Relaxed structures: Pm-3m AuZn(100) on P63/mmc BaAgP(10-10)

4 cells of AuZn(100) on 1 of BaAgP(10-10), with [011] along [1-210]; the film is strained by +1.0% and −0.2% in the plane and −0.5% along its normal. The learned potential PET-MAD placed the film on the substrate, for up to three pairs of terminations. DFT then relaxed up to 6 Å on each side of the interface, with the rest of the substrate held and the rest of the film rigid, and the same atoms of each slab alone.

The interface (12 Ag, 16 Au, 12 Ba, 12 P and 16 Zn atoms), relaxed in r2SCAN+rVV10:
68
Lattice="4.4837 0 0 0 8.8647 0 0 0 50.4" pbc="T T F"
Ag 2.243 6.646 7.639
P 0.002 6.645 8.604
Ba 2.246 0.033 9.919
Ba 2.241 4.402 9.921
P 0 2.22 11.145
Ag 4.482 6.648 11.178
P 2.24 6.653 12.448
Ag 2.246 2.215 12.496
Ba 0 0 13.774
Ba 0 4.432 13.774
P 2.242 2.216 15.068
Ag 2.242 6.649 15.068
Ag 0 2.216 16.363
P 0 6.649 16.363
Ba 2.242 0 17.657
Ba 2.242 4.432 17.657
P 0 2.216 18.951
Ag 0 6.649 18.951
Ag 2.242 2.216 20.246
P 2.242 6.649 20.246
Ba 0 0 21.54
Ba 0 4.432 21.54
P 2.242 2.216 22.834
Ag 2.242 6.649 22.834
Ag 0 2.216 24.129
P 0 6.649 24.129
Ba 2.242 0 25.423
Ba 2.242 4.432 25.423
P 0.001 2.217 26.687
Ag 0.002 6.651 26.729
Ag 2.243 2.218 27.94
P 2.244 6.65 28.05
Ba 0.005 0.031 29.298
Ba 0.001 4.406 29.295
P 2.255 2.219 30.527
Zn 2.243 6.651 30.584
Ag 0.031 2.222 31.903
Zn 4.483 6.648 31.881
Zn 2.251 0.088 31.958
Zn 2.232 4.344 31.961
Au 4.467 4.524 33.5
Au 2.238 6.645 33.502
Au 0.006 8.777 33.492
Au 2.291 2.21 33.732
Zn 0.044 2.219 35.078
Zn 2.226 4.471 35.103
Zn 0.001 6.653 35.097
Zn 2.248 8.817 35.103
Au 0.007 0.011 36.622
Au 4.477 4.427 36.622
Au 2.263 2.215 36.678
Au 2.247 6.647 36.667
Zn 2.25 0.001 38.173
Zn 0.008 2.217 38.173
Zn 2.25 4.433 38.173
Zn 0.008 6.649 38.173
Au 0.01 0 39.706
Au 2.252 2.216 39.706
Au 0.01 4.432 39.706
Au 2.252 6.649 39.706
Zn 0.004 2.211 41.356
Zn 2.246 4.427 41.356
Zn 0.004 6.643 41.356
Zn 2.246 8.859 41.356
Au 2.244 2.207 42.755
Au 0.002 4.423 42.755
Au 2.244 6.639 42.755
Au 0.002 8.856 42.755

The slab of P63/mmc BaAgP(10-10) alone (12 Ag, 12 Ba and 12 P atoms), relaxed in r2SCAN+rVV10:
36
Lattice="4.4837 0 0 0 8.8647 0 0 0 38.4" pbc="T T F"
Ag 2.243 6.646 7.244
P 0.002 6.645 8.209
Ba 2.246 0.033 9.524
Ba 2.241 4.402 9.525
P 0 2.22 10.749
Ag 4.482 6.648 10.783
Ag 2.246 2.215 12.1
P 2.24 6.653 12.052
Ba 0 0 13.378
Ba 0 4.432 13.378
P 2.242 2.216 14.673
Ag 2.242 6.649 14.673
Ag 0 2.216 15.967
P 0 6.649 15.967
Ba 2.242 0 17.262
Ba 2.242 4.432 17.262
P 0 2.216 18.556
Ag 0 6.649 18.556
Ag 2.242 2.216 19.85
P 2.242 6.649 19.85
Ba 0 0 21.145
Ba 0 4.432 21.145
P 2.242 2.216 22.439
Ag 2.242 6.649 22.439
Ag 0 2.216 23.733
P 0 6.649 23.733
Ba 2.242 0 25.027
Ba 2.242 4.432 25.027
Ag 0.001 6.649 26.305
P 0 2.218 26.35
Ag 2.242 2.215 27.631
P 2.242 6.652 27.632
Ba 4.481 4.477 28.879
Ba 4.483 8.822 28.881
P 2.242 2.221 30.197
Ag 0 2.218 31.125

The strained slab of Pm-3m AuZn(100) alone (16 Au and 16 Zn atoms), relaxed in r2SCAN+rVV10:
32
Lattice="4.4837 0 0 0 8.8647 0 0 0 24" pbc="T T F"
Zn 1.629 0.353 6.729
Zn 3.86 6.3 6.733
Zn 0.056 2.208 6.947
Zn 2.275 4.445 6.95
Au 1.603 6.847 7.763
Au 3.854 8.673 7.785
Au 2.359 2.306 8.357
Au 0.1 4.346 8.358
Zn 4.339 6.687 9.737
Zn 2.081 8.823 9.73
Zn 0.086 2.07 9.84
Zn 2.314 4.577 9.843
Au 2.299 2.216 11.331
Au 0.05 4.431 11.333
Au 2.2 6.712 11.315
Au 4.436 8.803 11.316
Zn 2.253 0.002 12.861
Zn 0.011 2.218 12.861
Zn 2.253 4.434 12.861
Zn 0.011 6.65 12.861
Au 0.013 0.001 14.395
Au 2.255 2.217 14.395
Au 0.013 4.433 14.395
Au 2.255 6.649 14.395
Zn 0.007 2.212 16.045
Zn 2.249 4.428 16.045
Zn 0.007 6.644 16.045
Zn 2.249 8.86 16.045
Au 2.247 2.208 17.443
Au 0.005 4.424 17.443
Au 2.247 6.64 17.443
Au 0.005 8.857 17.443

The interface (12 Ag, 16 Au, 12 Ba, 12 P and 16 Zn atoms), relaxed in r2SCAN+rVV10:
68
Lattice="4.4837 0 0 0 8.8647 0 0 0 50.4" pbc="T T F"
Ag 2.243 6.646 7.274
P 0.002 6.645 8.239
Ba 2.246 0.033 9.554
Ba 2.241 4.402 9.556
P 0 2.22 10.779
Ag 4.482 6.648 10.813
Ag 2.246 2.215 12.13
P 2.24 6.653 12.082
Ba 0 0 13.409
Ba 0 4.432 13.409
P 2.242 2.216 14.703
Ag 2.242 6.649 14.703
Ag 0 2.216 15.997
P 0 6.649 15.997
Ba 2.242 0 17.292
Ba 2.242 4.432 17.292
P 0 2.216 18.586
Ag 0 6.649 18.586
Ag 2.242 2.216 19.88
P 2.242 6.649 19.88
Ba 0 0 21.175
Ba 0 4.432 21.175
P 2.242 2.216 22.469
Ag 2.242 6.649 22.469
Ag 0 2.216 23.763
P 0 6.649 23.763
Ba 2.242 0 25.058
Ba 2.242 4.432 25.058
Ag 4.449 6.715 26.349
P 4.423 2.212 26.384
Ag 2.17 2.135 27.594
P 2.184 6.701 27.621
Ba 4.362 4.528 28.861
Ba 4.349 8.627 29.278
P 2.028 2.239 30.108
Au 2.136 4.226 31.534
Ag 4.241 2.416 31.631
Au 2.189 7.204 31.716
Zn 1.885 0.813 32.026
Au 4.414 5.701 32.018
Au 4.027 0.002 33.209
Zn 3.17 4.513 33.938
Zn 0.835 2.28 33.996
Zn 1.067 6.834 34.047
Au 3.082 2.329 35.428
Au 0.943 4.528 35.404
Au 3.275 6.853 35.413
Au 1.095 0.139 35.575
Zn 3.294 0.155 36.983
Zn 0.909 2.385 37.021
Zn 3.203 4.597 36.958
Zn 1.02 6.738 36.998
Au 0.993 0.147 38.55
Au 3.235 2.363 38.55
Au 0.993 4.58 38.55
Au 3.235 6.796 38.55
Zn 3.235 0.147 40.07
Zn 0.993 2.363 40.07
Zn 3.235 4.579 40.07
Zn 0.993 6.795 40.07
Au 0.99 0.144 41.678
Au 3.231 2.361 41.678
Au 0.99 4.577 41.678
Au 3.231 6.793 41.678
Zn 3.231 0.145 43.03
Zn 0.989 2.361 43.03
Zn 3.231 4.577 43.03
Zn 0.989 6.794 43.03

The strained slab of Pm-3m AuZn(100) alone (16 Au and 16 Zn atoms), relaxed in r2SCAN+rVV10:
32
Lattice="4.4837 0 0 0 8.8647 0 0 0 24" pbc="T T F"
Au 0.527 0.361 6.761
Au 2.315 2.614 6.758
Au 0.549 4.887 6.762
Au 3.054 7.046 6.794
Zn 0.121 2.623 8.032
Zn 2.766 0.417 8.103
Zn 2.783 4.812 8.103
Zn 0.775 7.056 8.151
Au 0.505 0.419 9.798
Au 2.616 2.617 9.783
Au 0.511 4.821 9.797
Au 2.877 7.05 9.79
Zn 2.745 0.404 11.28
Zn 0.439 2.62 11.287
Zn 2.747 4.834 11.28
Zn 0.58 7.052 11.276
Au 0.506 0.404 12.831
Au 2.748 2.62 12.831
Au 0.506 4.836 12.831
Au 2.748 7.052 12.831
Zn 2.747 0.404 14.351
Zn 0.506 2.62 14.351
Zn 2.747 4.836 14.351
Zn 0.506 7.052 14.351
Au 0.502 0.401 15.959
Au 2.744 2.617 15.959
Au 0.502 4.833 15.959
Au 2.744 7.05 15.959
Zn 2.744 0.402 17.311
Zn 0.502 2.618 17.311
Zn 2.744 4.834 17.311
Zn 0.502 7.05 17.311
